Relaxed point defects in Ag3Al2ZnMg6Te12 (I-42m)

Each is one defect in a periodic cell, named by the atoms that it adds and removes. Nearby atoms may have rearranged, and its site needn't be the most stable one. Unless it was free, the lattice is the bulk crystal's, which may come from another functional.

One Mg vacancy (Ag12Al8Mg23Te48Zn4), relaxed in r2SCAN:
95
Lattice="0 -12.782 0 -12.782 6.391 0 3.1955 22.3685 -18.9015" pbc="T T T"
Ag -9.171 22.358 -18.858
Te -8.026 17.848 -17.469
Te -4.868 20.737 -17.47
Te -5.036 14.445 -17.362
Te -1.563 17.64 -17.444
Te -1.559 11.32 -17.314
Te 1.47 20.745 -17.344
Te -7.86 24.187 -17.304
Te -9.286 20.164 -16.559
Mg -3.191 19.247 -15.876
Mg -6.271 22.461 -15.856
Mg -9.58 12.928 -15.787
Mg -3.291 12.91 -15.85
Mg 0.048 9.691 -15.716
Mg -6.498 16.101 -15.672
Mg -0.456 16.398 -15.341
Te 1.754 4.706 -14.191
Te -1.659 8.072 -14.164
Te 1.792 11.217 -14.198
Te -4.661 17.533 -14.158
Te -7.945 20.837 -14.16
Te -4.687 11.166 -14.134
Te -8.079 14.503 -14.062
Te -1.712 14.375 -14.033
Ag -0.011 6.346 -12.669
Al -3.191 9.584 -12.671
Al -9.645 9.543 -12.611
Ag 0.046 12.625 -12.606
Ag -6.4 12.78 -12.614
Al -9.69 16.02 -12.635
Al -3.246 15.955 -12.589
Ag -6.369 19.022 -12.538
Te -4.769 8.083 -11.166
Te -8.075 11.046 -11.151
Te 1.637 1.652 -11.102
Te -1.698 4.703 -11.115
Te 1.642 8.03 -11.121
Te -1.713 11.069 -11.088
Te -4.767 14.468 -11.065
Te -8.141 17.483 -11.062
Mg -0.034 3.189 -9.456
Mg -3.239 6.396 -9.512
Mg -0.016 9.55 -9.484
Mg -6.405 9.574 -9.46
Mg -9.609 12.747 -9.508
Mg -3.226 12.772 -9.473
Mg -6.448 3.201 -9.437
Mg -9.602 6.412 -9.431
Te -7.94 1.466 -7.863
Te -1.536 1.482 -7.85
Te -11.301 4.861 -7.875
Te -4.899 4.886 -7.864
Te -1.551 7.888 -7.875
Te -11.289 11.265 -7.856
Te -7.904 7.914 -7.823
Te -4.897 11.254 -7.849
Ag -9.624 3.167 -6.384
Ag -3.242 3.168 -6.376
Ag -3.224 9.559 -6.351
Al -6.418 -0.022 -6.306
Al -0.032 -0.049 -6.314
Al -6.387 6.389 -6.292
Al -0.023 6.398 -6.326
Ag -9.604 9.601 -6.338
Te -7.964 4.854 -4.867
Te -1.578 4.867 -4.87
Te -11.289 7.9 -4.861
Te -1.539 -1.591 -4.811
Te -7.935 -1.537 -4.797
Te -11.296 1.543 -4.822
Te -4.891 1.512 -4.825
Te -4.847 7.896 -4.784
Mg -0.076 3.169 -3.263
Mg -6.373 -3.195 -3.152
Mg -3.22 -0.052 -3.196
Mg -9.595 0.044 -3.175
Mg -6.45 3.199 -3.205
Mg -9.621 6.386 -3.205
Mg -3.131 -6.388 -3.12
Mg -0.03 -3.233 -3.081
Te -11.138 -1.734 -1.677
Te -4.815 -7.999 -1.603
Te -8.07 -4.756 -1.604
Te -1.695 1.648 -1.604
Te -4.679 -1.721 -1.54
Te -8.069 1.684 -1.545
Te -11.165 4.795 -1.542
Te -1.539 -4.873 -1.376
Zn -3.658 -9.965 -0.448
Zn -9.504 -3.143 -0.159
Ag -6.319 0.03 -0.052
Zn -9.587 3.268 -0.1
Ag -6.478 -6.409 0.001
Zn -3.114 -3.212 -0.014
Ag -0.082 -0.015 -0.014
